Relaxed surfaces of WB (I41/amd)

Miller indices refer to the conventional cell with roughly a = 3.1 Å, c = 16.9 Å. A slab's termination, or an adsorbate's site, needn't be the most stable one. Unless it was free, the lattice is the bulk crystal's, which may come from another functional.

A (112) slab with W2 beyond the crystal's formula (B38W40), relaxed in r2SCAN:
78
Lattice="4.4255 0 0 0 17.461 0 0 0 24.1049" pbc="T T F"
B 3.903 1.304 7.377
B 2.743 5.641 7.405
B 3.881 9.948 7.392
B 0.519 17.352 7.417
B 1.707 4.231 7.59
B 0.497 8.551 7.578
W 1.647 1.887 7.71
W 0.545 6.224 7.743
W 1.649 10.531 7.742
W 0.563 15.063 7.715
W 3.893 3.618 8.005
W 2.733 7.965 8.036
W 2.751 16.753 8.022
W 3.864 12.188 8.107
B 1.614 12.902 8.072
B 1.681 0.647 9.523
B 0.545 13.68 9.46
W 2.754 14.378 9.54
B 0.53 5.006 9.553
B 1.677 9.365 9.598
W 3.905 1.322 9.734
W 2.733 5.673 9.767
W 3.9 10.038 9.767
W 0.548 16.113 10.039
W 1.675 3.029 10.087
W 0.534 7.398 10.119
W 1.655 11.743 10.168
B 3.884 3.702 10.271
B 2.749 8.061 10.306
B 3.868 12.436 10.331
B 2.772 16.801 10.254
B 3.876 0.077 11.643
B 2.77 13.211 11.61
B 2.766 4.445 11.677
B 3.871 8.814 11.711
W 1.662 0.764 11.799
W 0.556 5.124 11.828
W 0.555 13.867 11.789
W 1.656 9.492 11.885
W 2.769 15.578 12.22
W 3.869 2.485 12.277
W 2.764 6.845 12.306
W 3.871 11.203 12.316
B 1.659 3.164 12.428
B 0.555 16.256 12.393
B 0.549 7.531 12.461
B 1.655 11.859 12.495
B 0.541 3.907 13.834
B 0.558 12.634 13.774
B 1.676 17.009 13.799
B 1.653 8.269 13.851
W 2.77 13.327 13.937
W 3.892 0.211 13.986
W 2.75 4.58 14.018
W 3.878 8.957 14.066
W 1.693 1.936 14.338
W 0.526 15.032 14.338
W 0.521 6.287 14.37
B 2.749 15.705 14.507
B 3.895 2.603 14.552
B 2.745 6.962 14.582
W 1.672 10.692 14.564
B 3.88 11.39 14.645
B 2.812 12.168 16.033
W 0.561 12.882 15.998
W 0.533 3.991 16.099
W 1.674 8.316 16.083
W 1.692 17.105 16.069
W 3.881 1.385 16.362
W 2.778 5.721 16.395
W 3.862 10.007 16.389
W 2.777 14.539 16.363
B 2.719 3.377 16.515
B 3.929 16.519 16.527
B 1.682 1.968 16.7
B 0.522 6.305 16.728
B 3.907 7.718 16.687
B 0.544 15.121 16.713

A (112) slab with W2 beyond the crystal's formula (B38W40), relaxed in r2SCAN:
78
Lattice="8.7305 0 0 0 8.851 0 0 0 24.1049" pbc="T T F"
B 1.272 0.541 7.391
B 1.267 4.952 7.388
B 5.593 6.106 7.367
B 8.592 3.905 7.458
B 4.207 7.177 7.454
B 8.593 8.356 7.597
W 1.852 2.779 7.738
W 6.277 3.904 7.721
W 1.865 7.2 7.72
W 6.242 8.26 7.719
W 3.573 5.032 8.027
W 7.94 6.085 8.011
W 3.557 0.486 8.067
W 8.052 1.691 8.055
B 4.207 2.797 8.103
B 4.961 3.875 9.497
B 0.631 7.174 9.546
B 5.002 8.319 9.525
W 5.663 1.685 9.591
B 0.647 2.753 9.569
W 1.32 0.521 9.75
W 1.307 4.954 9.748
W 5.669 6.099 9.736
W 3.019 2.758 10.145
W 7.383 3.88 10.073
W 3.021 7.191 10.11
W 7.391 8.308 10.091
B 3.714 0.54 10.304
B 8.064 1.664 10.292
B 3.695 4.988 10.291
B 8.078 6.089 10.281
B 4.484 1.657 11.636
B 4.434 6.078 11.646
B 0.076 0.554 11.679
B 0.088 4.979 11.678
W 0.746 2.769 11.839
W 5.131 3.88 11.809
W 0.781 7.196 11.841
W 5.125 8.282 11.809
W 2.483 0.569 12.296
W 6.828 1.655 12.264
W 2.478 4.971 12.296
W 6.862 6.082 12.265
B 7.521 3.872 12.427
B 7.532 8.297 12.426
B 3.175 2.773 12.459
B 3.125 7.194 12.469
B 8.261 2.762 13.824
B 3.914 3.863 13.814
B 8.275 7.187 13.813
B 3.895 8.311 13.801
W 0.218 0.543 14.014
W 4.588 1.66 13.995
W 0.226 4.971 14.032
W 4.59 6.093 13.96
W 1.94 2.752 14.369
W 6.302 3.897 14.357
W 6.288 8.33 14.355
B 6.962 6.098 14.536
W 1.946 7.166 14.514
B 2.607 0.532 14.579
B 6.978 1.677 14.559
B 2.648 4.976 14.608
B 3.402 6.054 16.002
W 4.052 8.365 16.038
W 8.399 2.766 16.094
W 4.036 3.819 16.077
W 8.287 7.16 16.05
W 1.367 0.591 16.385
W 5.743 1.651 16.385
W 1.332 4.947 16.384
W 5.757 6.072 16.367
B 7.746 0.495 16.508
B 7.748 4.946 16.647
B 3.402 1.674 16.65
B 2.016 2.745 16.737
B 6.342 3.899 16.717
B 6.337 8.31 16.714
